Relaxed point defects in NbAu2 (I4/mmm)

Each is one defect in a periodic cell, named by the atoms that it adds and removes. Nearby atoms may have rearranged, and its site needn't be the most stable one. Unless it was free, the lattice is the bulk crystal's, which may come from another functional.

One Nb vacancy (Au32Nb15), relaxed in r2SCAN:
47
Lattice="7.3005 -1.4601 -6.1457 1.4601 7.3005 -6.1457 4.3803 7.3005 6.1457" pbc="T T T"
Au 5.836 5.831 -8.16
Au 8.754 5.841 -8.159
Au 8.759 8.746 -8.143
Nb 7.291 4.357 -6.152
Nb 7.311 1.485 -6.144
Nb 4.386 4.378 -6.14
Nb 4.409 7.29 -6.142
Nb 7.267 7.297 -6.148
Nb 10.215 7.294 -6.144
Nb 10.223 10.219 -6.149
Au 5.878 -0.042 -4.208
Au 2.878 5.881 -4.21
Au 2.878 8.719 -4.206
Au 8.751 8.76 -4.154
Au 11.719 11.72 -4.211
Au 2.93 2.943 -4.138
Au 5.836 2.9 -4.14
Au 8.759 2.905 -4.143
Au 5.838 5.83 -4.137
Au 8.764 5.84 -4.147
Au 5.828 8.769 -4.139
Au 11.676 8.762 -4.134
Au 8.782 11.669 -4.142
Au 4.359 1.472 -2.004
Au 1.465 4.378 -2.012
Au 4.39 4.381 -1.992
Au 7.313 4.372 -2.007
Au 4.377 7.3 -1.999
Au 7.303 7.311 -2.008
Au 4.382 10.236 -2.003
Au 7.305 10.241 -2.005
Au 10.211 10.198 -2.007
Au 1.422 1.421 -1.935
Au 10.262 4.422 -1.939
Au 10.263 7.26 -1.936
Au 7.262 13.183 -1.938
Nb 2.918 2.922 0.003
Nb 5.84 2.92 0
Nb 2.926 5.847 -0.002
Nb 5.874 5.844 0.003
Nb 8.732 5.851 -0.004
Nb 5.849 8.784 0.006
Nb 8.755 8.763 -0.006
Nb 5.83 11.655 -0.001
Au 4.382 4.395 1.997
Au 4.387 7.3 2.013
Au 7.304 7.31 2.014

One Au vacancy (Au31Nb16), relaxed in r2SCAN:
47
Lattice="7.3005 -1.4601 -6.1457 1.4601 7.3005 -6.1457 4.3803 7.3005 6.1457" pbc="T T T"
Au 5.94 5.843 -8.146
Au 8.762 8.654 -8.137
Nb 7.308 1.476 -6.156
Nb 4.391 4.395 -6.151
Nb 4.393 7.302 -6.159
Nb 7.302 10.205 -6.156
Nb 10.218 10.211 -6.154
Nb 7.305 4.385 -6.141
Nb 7.302 7.288 -6.14
Nb 10.21 7.292 -6.14
Au 2.916 2.924 -4.156
Au 8.758 11.686 -4.156
Au 5.852 -0.001 -4.132
Au 5.845 2.924 -4.147
Au 8.754 2.912 -4.141
Au 5.831 5.848 -4.141
Au 8.758 5.841 -4.131
Au 2.912 5.851 -4.126
Au 2.915 8.753 -4.127
Au 5.835 8.754 -4.15
Au 8.759 8.764 -4.147
Au 11.682 8.765 -4.148
Au 11.684 11.691 -4.136
Au 1.468 1.47 -2.005
Au 4.387 1.456 -2.008
Au 4.37 4.379 -1.998
Au 7.292 4.366 -2.001
Au 10.222 4.379 -1.992
Au 1.46 4.484 -1.998
Au 4.274 7.296 -1.991
Au 7.287 7.304 -1.996
Au 10.229 7.306 -1.993
Au 4.373 10.212 -1.997
Au 7.304 10.222 -1.999
Au 10.228 10.234 -2
Au 7.311 13.143 -1.999
Nb 0.008 0.016 0.006
Nb 2.909 2.921 -0.009
Nb 2.91 5.843 0.006
Nb 5.826 5.839 -0.011
Nb 8.756 5.832 -0.009
Nb 5.83 8.759 -0.007
Nb 8.764 8.762 -0.002
Nb 5.848 11.682 -0.005
Au 4.375 4.373 1.991
Au 4.384 7.295 1.997
Au 7.305 7.295 1.991
